Relaxed surfaces of GaMn3As4Ba2 (C222)

Miller indices refer to the conventional cell with roughly a = 5.9 Å, b = 13.6 Å, c = 5.9 Å. A slab's termination, or an adsorbate's site, needn't be the most stable one. Unless it was free, the lattice is the bulk crystal's, which may come from another functional.

A (010) slab (8 As, 4 Ba, 2 Ga and 6 Mn atoms, net moment 9.5 μB), relaxed in r2SCAN:
20
Lattice="5.8959 0 0 0 5.8891 0 0 0 29.3154" pbc="T T F"
Ba 4.404 4.418 8.39
As 4.485 1.464 9.78
As 1.464 4.34 9.777
Ga 2.908 0.023 11.229
Mn 0.009 2.921 11.31
Mn 2.94 2.885 11.281
Mn 0.045 5.881 11.288
As 4.405 4.414 12.738
As 1.462 1.477 12.809
Ba 4.408 1.452 14.657
Ba 1.46 4.437 14.659
As 4.41 4.412 16.506
As 1.457 1.476 16.577
Mn 2.993 0.008 18.027
Mn 2.957 2.969 18.005
Mn 5.888 3.004 18.035
Ga 5.856 5.866 18.087
As 4.412 1.549 19.538
As 1.537 4.425 19.536
Ba 1.456 1.472 20.926

A (010) slab (8 As, 4 Ba, 2 Ga and 6 Mn atoms, net moment 8 μB), relaxed in r2SCAN with the first 8 atoms held:
20
Lattice="5.8959 0 0 0 5.8891 0 0 0 27.4334" pbc="T T F"
Ga 0 0 11.279
Mn 2.948 0 11.279
Mn 0 2.945 11.279
Mn 2.948 2.945 11.279
As 4.402 1.496 12.776
As 1.494 4.393 12.776
Ba 1.474 1.45 14.658
Ba 4.422 4.439 14.658
Ba 4.454 1.441 8.284
Ba 1.442 4.449 8.284
As 1.523 1.521 9.716
As 4.373 4.368 9.716
As 4.398 1.456 16.404
As 1.498 4.433 16.404
Mn 0 0 17.941
Mn 0 2.945 17.873
Mn 2.948 2.945 17.944
Ga 2.948 0 18.091
As 1.461 1.483 19.35
As 4.435 4.406 19.35

A (131) slab (16 As, 8 Ba, 4 Ga and 12 Mn atoms, net moment 19.2 μB), relaxed in r2SCAN with the first 20 atoms held:
40
Lattice="8.3333 0 0 -2.0761 9.2048 0 0 0 26.5062" pbc="T T F"
Ga 0 0 10.959
Mn 4.167 0 10.959
As 2.085 6.712 11.449
As 6.258 6.67 11.495
Ba 0.018 3.884 11.735
Ba 4.153 3.906 11.712
As 2.114 1.097 11.978
As 6.219 1.101 11.973
Mn 0.005 7.79 12.488
Mn 4.171 7.79 12.488
Ga 2.086 6.376 14.018
Mn 6.252 6.376 14.018
As 6.247 3.883 14.508
As 2.086 3.841 14.554
Ba -0.018 1.077 14.771
Ba 4.18 1.055 14.794
As -0.028 7.477 15.032
As 4.2 7.472 15.036
Mn 0 4.961 15.547
Mn 4.167 4.961 15.547
Ga 4.174 2.815 7.303
Mn 0 2.833 8.293
As 4.165 0.137 8.457
As 0.002 0.274 8.496
Ba 0.005 6.723 8.777
Ba 4.172 6.748 8.754
As 6.219 3.949 8.873
As 2.117 3.951 8.853
Mn 2.192 1.437 9.341
Mn 6.143 1.435 9.342
Mn 2.086 3.546 17.133
Ga 6.249 3.671 17.124
As 2.079 1.088 17.632
Ba 2.067 7.39 17.734
Ba 6.276 7.367 17.804
As 0.026 4.689 18.116
As 4.149 4.699 18.11
As 6.244 0.55 18.21
Mn -0.198 2.131 18.236
Mn 4.355 2.134 18.242

A (130) slab (12 As, 6 Ba, 3 Ga and 9 Mn atoms, net moment 14 μB), relaxed in r2SCAN with the first 10 atoms held:
30
Lattice="5.8891 0 0 0 11.1301 0 0 0 25.3381" pbc="T T F"
As 1.496 9.035 11.48
Ga 0 0 11.762
Mn 2.945 0 11.762
Ba 1.45 5.565 11.762
As 1.496 2.096 12.045
As 4.393 6.723 13.246
Ba 4.439 3.223 13.552
Mn 0 8.788 13.552
Mn 2.945 8.788 13.552
As 4.393 10.852 13.858
As 1.558 2.776 7.92
Ga 5.837 4.944 7.871
Mn 3.093 4.802 8.271
Ba 1.516 10.561 8.352
As 1.57 6.844 8.523
As 4.471 0.238 9.669
Mn 0.02 2.453 9.884
Ba 4.508 7.715 9.895
Mn 2.971 2.374 9.97
As 4.382 4.368 10.455
As 1.481 4.312 15.095
Ba 1.46 0.982 15.29
Ga 0.072 6.509 15.257
Mn 2.743 6.537 15.353
As 1.576 8.827 15.688
As 4.395 1.931 16.946
Mn 3.126 4.037 16.939
Mn 5.808 3.961 17.024
Ba 4.48 9.469 16.968
As 4.494 6.147 17.244
